Relaxed surfaces of Mo5Cr4 (I4/mmm)

Miller indices refer to the conventional cell with roughly a = 8.9 Å, c = 3.0 Å. A slab's termination, or an adsorbate's site, needn't be the most stable one. Unless it was free, the lattice is the bulk crystal's, which may come from another functional.

A (110) slab (8 Cr and 10 Mo atoms), relaxed in LDA with the first 6 atoms held:
18
Lattice="2.9975 0 0 1.4987 6.3268 0 0 0 25.094" pbc="T T F"
Mo 0 0 11.477
Mo 1.499 2.14 11.477
Mo 2.997 4.187 11.477
Mo 1.499 0 13.617
Cr 2.997 2.178 13.655
Cr 1.499 4.149 13.655
Mo 0 0 7.267
Cr 1.495 2.177 7.522
Cr 3.001 4.149 7.522
Mo 1.499 0 9.301
Cr 2.998 2.138 9.298
Cr 1.498 4.189 9.298
Cr 1.498 2.176 15.622
Cr 2.998 4.151 15.622
Mo 0 0 15.689
Mo 2.998 2.127 17.699
Mo 1.498 4.2 17.699
Mo 1.499 0 17.798

A (301) slab (20 Cr and 25 Mo atoms), relaxed in LDA:
45
Lattice="7.7617 0 0 2.6046 7.3116 0 0 0 23.1756" pbc="T T F"
Mo 1.739 1.227 7.369
Mo 4.348 1.254 7.385
Mo 6.869 1.272 7.36
Mo 2.641 3.675 7.385
Mo 3.504 6.044 7.36
Cr 8.566 6.042 7.521
Cr 7.649 3.736 7.607
Cr 6.086 5.952 7.607
Cr 5.183 3.656 7.67
Mo 0.009 0.007 9.438
Mo 5.162 0.032 9.445
Mo 1.763 4.851 9.445
Cr 3.498 2.468 9.545
Cr 5.957 2.493 9.496
Mo 8.631 2.458 9.457
Cr 4.347 4.775 9.496
Cr 6.859 4.838 9.452
Mo 5.212 7.306 9.457
Cr 5.117 3.609 11.546
Mo 6.889 1.24 11.597
Cr 1.777 1.253 11.629
Cr 4.252 1.29 11.588
Cr 2.642 3.572 11.588
Mo 7.766 3.622 11.578
Mo 3.48 6.074 11.597
Mo 6.018 6.1 11.578
Mo 8.63 6.087 11.588
Cr 3.395 2.395 13.63
Cr 0.035 0.025 13.723
Mo 5.131 0.011 13.731
Cr 2.546 0.087 13.68
Cr 0.936 2.369 13.68
Mo 6.024 2.404 13.719
Mo 1.732 4.83 13.731
Mo 4.286 4.868 13.719
Mo 6.884 4.856 13.738
Cr 1.71 1.206 15.505
Cr 7.006 1.127 15.568
Cr 3.412 6.222 15.568
Cr 8.694 6.132 15.655
Mo 4.253 1.187 15.79
Mo 2.546 3.608 15.79
Mo 5.154 3.635 15.806
Mo 7.786 3.59 15.816
Mo 5.994 6.13 15.816

A (100) slab (12 Cr and 15 Mo atoms), relaxed in LDA with the first 9 atoms held:
27
Lattice="2.9975 0 0 0 8.9474 0 0 0 26.6077" pbc="T T F"
Cr 1.499 1.393 11.764
Mo 1.499 4.474 11.764
Cr 1.499 7.554 11.764
Cr 0 0 13.157
Mo 0 2.961 13.277
Mo 0 5.987 13.277
Mo 1.499 1.513 14.724
Mo 1.499 7.434 14.724
Cr 1.499 4.474 14.844
Mo 0 0 7.369
Cr 0 3.37 7.49
Cr 0 5.578 7.49
Mo 1.499 1.498 8.714
Mo 1.499 7.449 8.714
Cr 1.499 4.474 8.83
Cr 0 0 10.338
Mo 0 2.915 10.28
Mo 0 6.032 10.28
Mo 0 0 16.215
Cr 0 3.06 16.237
Cr 0 5.887 16.237
Cr 1.499 4.474 17.533
Mo 1.499 1.528 17.816
Mo 1.499 7.42 17.816
Cr 0 0 19.014
Mo 0 3.269 19.134
Mo 0 5.678 19.134

A (310) slab (16 Cr and 20 Mo atoms), relaxed in LDA:
36
Lattice="2.9975 0 0 1.4987 14.1471 0 0 0 25.0164" pbc="T T F"
Mo 2.997 6.173 7.475
Cr 1.499 11.007 7.502
Mo 1.499 2.221 7.587
Mo 2.997 0.139 8.213
Cr 2.997 9.578 8.207
Cr 1.499 4.641 8.471
Mo 1.499 7.478 9.056
Mo 2.997 12.328 9.129
Cr 2.997 2.888 9.369
Mo 1.499 10.444 10.15
Mo 1.499 0.932 10.187
Cr 2.997 5.55 10.186
Mo 2.997 8.47 11.005
Cr 1.499 3.774 11.11
Cr 1.499 13.165 11.165
Mo 1.499 6.58 12.004
Cr 2.997 11.421 12.046
Mo 2.997 1.844 12.081
Mo 1.499 9.474 12.935
Mo 2.997 4.738 13.012
Cr 2.997 14.044 12.97
Cr 2.997 7.544 13.906
Cr 1.499 12.299 13.851
Mo 1.499 2.847 14.012
Cr 1.499 5.768 14.831
Mo 2.997 10.386 14.83
Mo 2.997 0.874 14.866
Cr 1.499 8.43 15.648
Mo 2.997 13.137 15.887
Mo 2.997 3.839 15.96
Cr 2.997 6.677 16.545
Cr 1.499 1.74 16.809
Mo 1.499 11.178 16.804
Mo 2.997 9.097 17.429
Cr 2.997 0.311 17.514
Mo 1.499 5.144 17.541

A (101) slab (16 Cr and 20 Mo atoms), relaxed in LDA with the first 12 atoms held:
36
Lattice="6.5019 0 0 0.3455 6.4927 0 0 0 25.0084" pbc="T T F"
Mo 6.156 1.757 11.093
Cr 4.037 3.828 11.055
Mo 2.082 6.054 11.093
Cr 3.691 1.58 12.034
Cr 1.774 3.602 12.034
Mo 6.156 5.838 12.034
Cr 1.429 1.355 13.012
Mo 5.811 3.425 12.974
Mo 3.729 5.621 12.974
Mo 5.465 1.102 13.936
Cr 3.346 3.173 13.898
Mo 1.391 5.399 13.936
Mo 4.69 0.347 7.393
Mo 0.596 4.665 7.393
Cr 2.898 2.747 7.756
Mo 2.45 0.217 8.201
Mo 0.347 2.435 8.201
Cr 4.832 4.581 8.255
Mo 0.024 0.023 9.121
Cr 4.376 2.236 9.244
Cr 2.465 4.251 9.244
Mo 6.502 4.08 10.121
Mo 4.419 6.276 10.121
Cr 2.099 1.991 10.228
Cr 3.034 0.936 14.796
Cr 1.096 2.98 14.796
Mo 5.471 5.187 14.905
Cr 0.714 0.677 15.787
Mo 5.117 2.782 15.864
Mo 3.05 4.962 15.864
Cr 2.625 2.489 16.588
Mo 4.736 0.423 16.848
Mo 0.674 4.707 16.848
Cr 2.341 0.434 17.328
Cr 0.558 2.315 17.328
Mo 4.787 4.539 17.645

A (211) slab (20 Cr and 25 Mo atoms), relaxed in LDA:
45
Lattice="6.5019 0 0 -1.0364 7.6922 0 0 0 25.8278" pbc="T T F"
Mo 1.415 6.955 7.514
Cr 2.163 2.23 7.652
Cr 1.778 4.516 7.756
Mo 6.143 2.564 8.089
Mo 5.753 5.057 8.117
Mo -1.02 7.622 8.099
Mo 4.113 0.505 8.868
Cr 3.706 3.137 8.908
Cr 3.363 5.607 9.029
Mo 1.733 1.13 9.681
Cr 1.379 3.795 9.743
Cr 1.059 6.245 9.752
Mo 5.809 1.672 10.476
Mo 5.478 4.263 10.477
Mo 5.131 6.782 10.493
Mo 3.389 2.221 11.312
Cr 2.994 4.864 11.303
Cr 2.636 7.298 11.357
Mo 1.037 2.759 12.13
Cr 0.722 5.402 12.116
Cr 1.428 0.151 12.162
Mo 5.462 0.725 12.928
Mo 5.12 3.318 12.914
Mo 4.778 5.911 12.9
Cr 3.016 1.234 13.712
Mo 2.701 3.877 13.698
Cr 2.31 6.485 13.666
Cr 0.744 1.772 14.525
Mo 0.349 4.415 14.516
Cr 0.066 7.031 14.471
Mo 4.073 7.546 15.335
Mo 4.762 2.373 15.351
Mo 4.431 4.964 15.352
Cr 2.679 0.39 16.076
Cr 2.359 2.841 16.085
Mo 2.005 5.506 16.147
Cr 0.375 1.029 16.798
Cr 0.033 3.499 16.92
Mo -0.375 6.131 16.959
Mo 4.487 1.579 17.711
Mo 4.097 4.072 17.739
Mo 3.722 6.706 17.729
Cr 1.96 2.12 18.071
Cr 1.575 4.406 18.176
Mo 1.287 7.373 18.314

A (332) slab (36 Cr and 45 Mo atoms), relaxed in LDA:
81
Lattice="7.7617 0 0 0 12.6535 0 0 0 24.4335" pbc="T T F"
Mo 0.974 6.327 7.387
Mo 3.525 6.327 7.441
Mo 6.021 6.327 7.413
Mo 1.03 2.188 7.478
Mo 1.03 10.466 7.478
Cr 5.869 2.282 7.612
Cr 5.869 10.372 7.612
Cr 3.536 2.273 7.716
Cr 3.536 10.38 7.716
Mo 5.135 0 8.444
Mo 0.015 0 8.459
Mo 2.601 0 8.498
Mo 0.047 4.216 8.515
Mo 0.047 8.438 8.515
Cr 5.15 4.196 8.581
Cr 5.15 8.458 8.581
Cr 2.662 4.183 8.678
Cr 2.662 8.47 8.678
Mo 6.857 2.133 9.725
Mo 6.886 6.327 9.746
Mo 6.857 10.521 9.725
Cr 1.693 2.166 9.785
Cr 4.18 2.161 9.778
Mo 1.716 6.327 9.764
Mo 4.27 6.327 9.763
Cr 1.693 10.488 9.785
Cr 4.18 10.492 9.778
Mo 3.374 0 10.946
Mo 0.844 0 10.973
Mo 5.991 0 10.957
Cr 0.878 4.133 11.031
Cr 3.342 4.146 10.971
Mo 6.016 4.184 10.988
Cr 0.878 8.52 11.031
Cr 3.342 8.508 10.971
Mo 6.016 8.469 10.988
Mo 5.157 2.124 12.217
Cr 0.047 2.172 12.239
Cr 2.506 2.172 12.194
Mo 0.01 6.327 12.226
Mo 2.542 6.327 12.208
Mo 5.157 6.327 12.217
Cr 0.047 10.482 12.239
Cr 2.506 10.482 12.194
Mo 5.157 10.529 12.217
Cr 1.674 4.133 13.403
Mo 4.298 4.184 13.445
Cr 1.674 8.52 13.403
Mo 4.298 8.469 13.445
Mo 1.709 0 13.46
Mo 4.323 0 13.477
Mo 6.94 0 13.488
Cr 6.973 4.146 13.462
Cr 6.973 8.508 13.462
Cr 0.859 2.166 14.649
Cr 0.859 10.488 14.649
Mo 3.457 2.133 14.709
Cr 6.134 2.161 14.655
Mo 0.837 6.327 14.669
Mo 3.428 6.327 14.688
Mo 6.044 6.327 14.671
Mo 3.457 10.521 14.709
Cr 6.134 10.492 14.655
Cr 7.652 4.183 15.756
Cr 7.652 8.47 15.756
Mo 7.714 0 15.936
Mo 2.505 4.216 15.918
Cr 5.165 4.196 15.852
Mo 2.505 8.438 15.918
Cr 5.165 8.458 15.852
Mo 2.538 0 15.975
Mo 5.18 0 15.989
Cr 6.778 2.273 16.717
Cr 6.778 10.38 16.717
Cr 4.445 2.282 16.822
Cr 4.445 10.372 16.822
Mo 1.522 2.188 16.955
Mo 1.578 6.327 17.046
Mo 4.293 6.327 17.02
Mo 6.789 6.327 16.992
Mo 1.522 10.466 16.955

A (631) slab (36 Cr and 45 Mo atoms), relaxed in LDA:
81
Lattice="7.7617 0 0 -0.052 12.6853 0 0 0 24.4887" pbc="T T F"
Mo 0.895 0.143 7.434
Mo 3.357 8.383 7.43
Mo 6.058 4.348 7.496
Mo 0.741 8.258 7.533
Mo 5.963 8.311 7.542
Cr 5.93 0.068 7.6
Cr 3.479 0.178 7.618
Cr 3.23 4.133 7.756
Cr 0.808 4.325 7.772
Mo 6.869 2.168 8.499
Mo 4.215 6.307 8.55
Mo 6.843 10.529 8.526
Mo 1.669 10.586 8.461
Mo 4.283 10.556 8.528
Cr 4.197 2.119 8.613
Cr 1.702 2.157 8.614
Cr 1.578 6.282 8.717
Cr 6.88 6.328 8.728
Cr 2.58 4.223 9.769
Cr 0.056 4.285 9.775
Mo 5.2 4.256 9.775
Cr 5.231 8.448 9.823
Cr 7.71 8.409 9.805
Mo 2.581 8.465 9.783
Mo 5.152 12.65 9.814
Mo -0.011 12.678 9.777
Mo 2.585 12.669 9.814
Mo 0.897 2.117 11.03
Mo 3.445 2.082 11.043
Mo 6.059 2.117 11.02
Cr 0.805 6.364 10.969
Mo 3.452 6.388 10.982
Cr 6.076 6.422 10.981
Cr 5.975 10.489 11.019
Mo 0.836 10.556 11.005
Cr 3.499 10.55 11.066
Mo 1.677 4.224 12.236
Mo 4.289 4.235 12.244
Mo 1.674 8.494 12.213
Cr 6.797 8.489 12.158
Cr 4.313 8.565 12.196
Mo 6.901 4.247 12.252
Cr 4.213 12.592 12.293
Cr 1.729 12.667 12.331
Mo 6.852 12.662 12.275
Mo 5.132 6.389 13.446
Cr 5.027 10.607 13.423
Cr 2.502 2.049 13.507
Cr 0.011 2.107 13.52
Mo 5.126 2.083 13.506
Mo 2.519 6.354 13.469
Mo 7.681 6.354 13.459
Mo 7.69 10.6 13.484
Cr 2.551 10.667 13.47
Cr 3.347 0.023 14.666
Mo 5.997 0.006 14.706
Cr 0.868 0.062 14.684
Cr 0.76 4.186 14.714
Mo 3.378 4.215 14.714
Cr 5.997 4.248 14.72
Mo 0.775 8.478 14.711
Mo 3.374 8.506 14.675
Mo 5.941 8.487 14.675
Cr 1.698 2.143 15.76
Cr 7 2.189 15.772
Mo 4.363 2.164 15.939
Cr 6.876 6.314 15.875
Cr 4.38 6.352 15.876
Mo 1.709 6.303 15.99
Mo 1.683 10.628 15.963
Mo 4.243 10.6 15.961
Mo 6.856 10.571 16.028
Cr 0.008 4.146 16.717
Cr 5.348 4.338 16.733
Mo 2.615 0.16 16.947
Cr 5.099 8.293 16.871
Cr 2.648 8.403 16.889
Mo 0.075 0.213 16.956
Mo 2.52 4.123 16.993
Mo 5.221 0.087 17.059
Mo 7.683 8.328 17.055

A (411) slab (48 Cr and 60 Mo atoms), relaxed in LDA:
108
Lattice="7.7617 0 0 -0.9202 17.5886 0 0 0 25.1522" pbc="T T F"
Mo 0.841 3.587 7.393
Mo 3.414 3.536 7.453
Mo 5.955 3.486 7.456
Mo 1.714 1.284 7.936
Mo 5.235 10.271 8.082
Cr 4.302 1.336 8.218
Cr 6.775 1.269 8.177
Cr 2.393 10.049 8.285
Cr -0.066 10.2 8.333
Mo 6.01 7.873 8.457
Mo 1.696 16.591 8.457
Cr 6.748 16.657 8.62
Cr 0.831 7.908 8.686
Cr 3.339 7.858 8.656
Cr 4.28 16.747 8.68
Mo 6.903 5.443 8.944
Mo 1.747 5.433 8.987
Mo 4.302 5.414 8.965
Mo 2.52 14.197 9.031
Mo -0.085 14.098 9.055
Mo 5.148 14.115 9.1
Mo 3.384 11.851 9.617
Mo 0.027 3.041 9.657
Cr 2.647 3.041 9.702
Cr 5.12 3.003 9.675
Cr 0.717 11.796 9.749
Cr 6.03 11.847 9.776
Mo 0.888 0.684 10.222
Cr 5.983 0.703 10.236
Cr 3.475 0.771 10.241
Cr 1.687 9.504 10.215
Mo 4.335 9.518 10.225
Cr 6.935 9.567 10.242
Mo 0.022 7.113 10.796
Mo 2.583 7.074 10.802
Mo 5.199 7.105 10.788
Mo 5.985 15.838 10.785
Mo 0.829 15.869 10.776
Mo 3.425 15.877 10.788
Cr 0.952 4.717 11.435
Cr 3.424 4.67 11.377
Mo 6.049 4.725 11.378
Mo 1.694 13.514 11.383
Cr 4.356 13.506 11.444
Cr 6.828 13.471 11.411
Cr 4.244 2.429 11.956
Mo 6.898 2.416 11.994
Cr 1.779 2.48 12
Cr -0.074 11.209 11.973
Mo 2.582 11.215 11.982
Cr 5.211 11.26 12.001
Mo 4.23 17.58 12.547
Mo 2.614 0.01 12.563
Mo 0.807 8.785 12.59
Mo 3.421 8.797 12.587
Mo 6.032 8.803 12.605
Mo 6.841 17.586 12.565
Cr 1.642 6.315 13.152
Mo 4.284 6.379 13.158
Cr 6.939 6.365 13.196
Cr 5.051 15.123 13.151
Mo -0.081 15.168 13.171
Cr 2.575 15.174 13.179
Cr 2.468 4.077 13.717
Cr 3.434 12.912 13.741
Cr 5.906 12.877 13.708
Cr -0.003 4.124 13.775
Mo 5.134 4.069 13.774
Mo 0.807 12.869 13.769
Mo 0.838 1.72 14.35
Mo 3.399 1.681 14.356
Mo 5.983 1.69 14.364
Mo 1.672 10.514 14.376
Mo 4.277 10.545 14.367
Mo 6.837 10.506 14.364
Cr -0.054 8.023 14.911
Mo 2.533 8.11 14.93
Cr 5.199 8.091 14.916
Cr 3.327 16.816 14.91
Cr 0.814 16.879 14.938
Mo 5.927 16.865 14.927
Cr 4.232 14.535 15.376
Cr 1.784 14.587 15.403
Cr 0.774 5.754 15.45
Mo 3.393 5.753 15.495
Cr 6.062 5.792 15.477
Mo 6.878 14.532 15.535
Mo -0.019 12.186 16.122
Mo 2.585 12.285 16.097
Mo 5.114 12.268 16.052
Mo 1.674 3.361 16.165
Mo 4.28 3.351 16.208
Mo 6.88 3.38 16.187
Cr 0.081 0.937 16.496
Cr 2.59 0.886 16.466
Cr 5.982 9.636 16.472
Cr 3.514 9.726 16.532
Mo 5.172 0.921 16.695
Mo 0.804 9.791 16.696
Cr 2.567 16.183 16.82
Cr 6.88 7.458 16.934
Cr 0.107 16.334 16.867
Cr 4.407 7.525 16.976
Mo 5.027 16.112 17.07
Mo 1.707 7.51 17.216
Mo 0.006 5.258 17.7
Mo 5.228 5.308 17.697
Mo 2.579 5.207 17.759

A (210) slab (24 Cr and 30 Mo atoms), relaxed in LDA:
54
Lattice="2.9975 0 0 0 20.007 0 0 0 26.0923" pbc="T T F"
Cr 0 1.065 7.574
Mo 0 8.476 7.699
Cr 0 14.816 7.767
Mo 1.499 12.694 8.049
Mo 1.499 19.259 7.977
Mo 1.499 6.132 8.056
Mo 0 4.064 8.659
Cr 0 17.314 8.786
Cr 0 10.711 8.865
Mo 1.499 2.013 9.306
Cr 1.499 15.359 9.297
Cr 1.499 8.786 9.466
Mo 0 6.671 10.024
Mo 0 13.273 10.018
Mo 0 19.97 10.092
Cr 1.499 4.61 10.694
Cr 1.499 11.248 10.672
Mo 1.499 17.952 10.733
Cr 0 2.75 11.357
Cr 0 9.371 11.358
Mo 0 16.016 11.439
Mo 1.499 7.319 11.994
Mo 1.499 14.003 12.045
Mo 1.499 0.667 12.083
Cr 0 5.232 12.628
Mo 0 11.979 12.73
Cr 0 18.61 12.858
Cr 1.499 3.398 13.234
Mo 1.499 10.029 13.362
Cr 1.499 16.776 13.465
Mo 0 1.333 14.009
Mo 0 8.005 14.047
Mo 0 14.689 14.099
Mo 1.499 5.992 14.653
Cr 1.499 12.637 14.734
Cr 1.499 19.258 14.735
Mo 0 4.056 15.359
Cr 0 10.759 15.421
Cr 0 17.398 15.398
Mo 1.499 2.038 16.001
Mo 1.499 8.735 16.075
Mo 1.499 15.337 16.069
Cr 0 13.222 16.626
Cr 0 6.649 16.796
Mo 0 19.995 16.787
Cr 1.499 11.297 17.227
Cr 1.499 4.693 17.306
Mo 1.499 17.944 17.433
Mo 0 9.314 18.044
Mo 0 15.876 18.036
Mo 0 2.748 18.116
Cr 1.499 7.191 18.325
Mo 1.499 13.532 18.393
Cr 1.499 0.936 18.518

A (321) slab (48 Cr and 60 Mo atoms), relaxed in LDA:
108
Lattice="9.8073 0 0 2.2903 12.8004 0 0 0 26.049" pbc="T T F"
Mo 9.686 0.009 7.461
Cr 7.443 4.101 7.809
Cr 8.539 10.526 7.795
Mo 7.298 0.094 8.044
Mo 0.945 2.332 8.07
Mo 8.486 6.477 8.092
Mo 2.068 8.752 8.114
Cr 5.113 4.25 8.201
Cr 6.225 10.663 8.192
Mo 4.814 0.193 8.544
Mo 6.012 6.59 8.527
Mo 2.17 4.477 8.64
Mo 3.363 10.853 8.594
Cr 8.431 2.412 8.812
Cr 9.561 8.848 8.87
Mo 2.303 0.309 9.084
Mo 3.414 6.685 9.106
Cr 5.942 2.448 9.214
Cr 7.094 8.851 9.211
Cr 10.73 10.927 9.315
Cr 9.602 4.516 9.366
Mo 3.405 2.53 9.719
Mo 10.763 6.771 9.749
Mo 4.569 8.902 9.689
Cr 7.204 4.581 9.848
Cr 8.319 11.018 9.833
Mo 9.591 0.37 9.874
Mo 4.597 4.728 10.427
Mo 5.725 11.121 10.447
Mo 7.102 0.472 10.48
Cr 0.905 2.657 10.502
Mo 8.257 6.86 10.46
Cr 2.068 9.085 10.488
Mo 4.569 0.577 11.089
Cr 8.313 2.754 11.143
Cr 2.052 4.759 11.11
Mo 5.717 6.977 11.068
Cr 9.463 9.165 11.123
Cr 3.198 11.169 11.105
Mo 2.075 0.689 11.736
Mo 5.703 2.834 11.734
Cr 9.454 4.869 11.714
Mo 3.196 7.083 11.702
Mo 6.864 9.243 11.727
Cr 10.59 11.266 11.721
Mo 10.571 7.15 12.345
Mo 9.428 0.747 12.404
Cr 3.169 2.986 12.4
Mo 6.857 5.017 12.417
Cr 4.314 9.381 12.408
Mo 8 11.424 12.412
Mo 6.868 0.876 13.036
Cr 0.797 3.068 12.992
Mo 8.02 7.277 13.013
Cr 1.947 9.477 12.977
Cr 4.283 5.084 13.057
Cr 5.424 11.476 13.072
Mo 8.03 3.136 13.632
Cr 1.911 5.167 13.649
Mo 5.459 7.406 13.645
Mo 9.177 9.529 13.637
Cr 3.057 11.572 13.641
Mo 4.317 1.003 13.704
Mo 1.884 1.07 14.347
Cr 5.433 3.283 14.335
Mo 9.184 5.319 14.315
Mo 3.005 7.463 14.313
Cr 6.588 9.687 14.328
Mo 10.313 11.71 14.322
Cr 3.028 3.394 14.939
Cr 6.574 5.399 14.906
Cr 4.172 9.785 14.944
Cr 7.715 11.789 14.926
Mo 9.17 1.176 14.981
Mo 10.318 7.576 14.96
Cr 4.175 5.496 15.547
Mo 6.63 1.293 15.589
Mo 10.29 3.425 15.622
Mo 7.785 7.681 15.569
Mo 11.452 9.833 15.602
Cr 5.303 11.868 15.561
Cr 7.683 3.572 16.201
Mo 5.297 7.783 16.175
Cr 8.859 9.936 16.216
Mo 4.124 1.382 16.3
Mo 1.675 5.623 16.33
Mo 2.801 12.051 16.36
Cr 5.285 3.637 16.683
Cr 6.448 10.026 16.734
Cr 8.945 5.704 16.835
Cr 10.083 12.103 16.838
Mo 1.666 1.468 16.943
Mo 2.777 7.844 16.965
Cr 6.457 5.741 17.237
Cr 7.616 12.105 17.179
Mo 2.909 3.676 17.409
Mo 8.876 1.562 17.522
Mo 10.074 7.96 17.505
Mo 4.007 10.1 17.455
Cr 9.774 3.903 17.848
Cr 10.952 10.29 17.857
Mo 5.302 12.201 17.935
Mo 6.401 1.676 17.957
Mo 4.135 5.821 17.979
Mo 7.59 8.059 18.005
Cr 7.444 4.052 18.24
Cr 8.639 10.427 18.254
Mo 5.201 8.144 18.588
